Relaxed point defects in Ge2AsTe6 (C2/c)

Each is one defect in a periodic cell, named by the atoms that it adds and removes. Nearby atoms may have rearranged, and its site needn't be the most stable one. Unless it was free, the lattice is the bulk crystal's, which may come from another functional.

One interstitial Se atom (As8Ge16SeTe48), relaxed in r2SCAN+rVV10 with the lattice free:
73
Lattice="-3.4479 -11.5503 6.2824 -6.8855 0.0929 12.7365 -20.9874 -23.1087 12.4536" pbc="T T T"
As -2.711 -5.009 4.542
Te -5.104 -8.367 5.653
Te -5.19 -4.619 5.783
Ge -7.36 -6.693 6.025
Ge -6.582 -10.652 6.381
Te -8.829 -8.953 6.749
As -4.348 -6.755 7.729
As -11.258 -12.23 7.966
Te -6.84 -14.772 8.806
Te -6.948 -6.904 8.933
Te -6.782 -3.173 8.986
Ge -9.14 -16.356 9.064
Te -13.16 -16.294 9.097
Te -6.047 -10.521 9.193
Ge -8.236 -12.468 9.631
Te -10.369 -10.411 9.794
Te -10.539 -14.057 9.901
As -6.224 -4.79 11.14
Te -15.741 -21.938 11.95
Te -8.494 -8.269 12.177
Te -8.763 -4.514 12.184
Te -14.926 -18.267 12.301
Te -7.776 -12.496 12.436
Te -20.002 -22.143 12.541
Te -13.022 -16.266 12.658
Ge -9.982 -10.565 12.836
Te -12.069 -12.687 12.972
Te -12.288 -8.955 13.015
As -14.627 -12.416 14.05
As -7.774 -6.564 14.266
Te -17.417 -24.229 15.138
Te -17.261 -20.557 15.074
Ge -19.548 -22.228 15.372
Te -10.394 -6.771 15.445
Te -16.655 -16.396 15.482
Ge -12.56 -16.324 15.46
Te -9.633 -10.421 15.583
Te -21.755 -24.162 15.729
Ge -18.759 -18.371 15.801
Te -14.642 -18.374 15.823
Te -20.889 -27.721 15.97
Ge -11.726 -12.443 15.951
Te -14.047 -14.053 16.168
Te -13.854 -10.337 16.198
As -16.559 -22.15 17.263
Te -19.005 -25.615 18.311
Te -19.138 -21.891 18.271
Ge -14.261 -18.234 18.548
Ge -21.315 -24.068 18.554
Te -18.316 -18.392 18.672
Te -11.262 -12.492 18.751
Ge -20.618 -27.89 18.855
Te -23.471 -21.994 18.895
Se -22.677 -26.226 18.994
Te -16.471 -16.309 18.978
Te -22.619 -29.985 19.183
Te -15.558 -12.575 19.399
Te -20.738 -23.779 21.435
Te -20.701 -20.349 21.591
Ge -23.052 -21.949 21.783
Te -22.619 -25.965 21.867
Te -25.176 -23.926 22.085
Te -18.208 -18.267 22.22
Ge -22.255 -18.086 22.223
Te -24.541 -31.535 22.285
Te -24.529 -28.102 22.413
As -19.941 -22.011 23.713
Te -22.398 -25.661 24.815
Ge -24.686 -23.957 25.001
Ge -23.991 -27.98 25.32
Te -26.091 -29.987 25.611
Te -26.223 -26.27 25.567
Te -27.985 -31.304 28.815
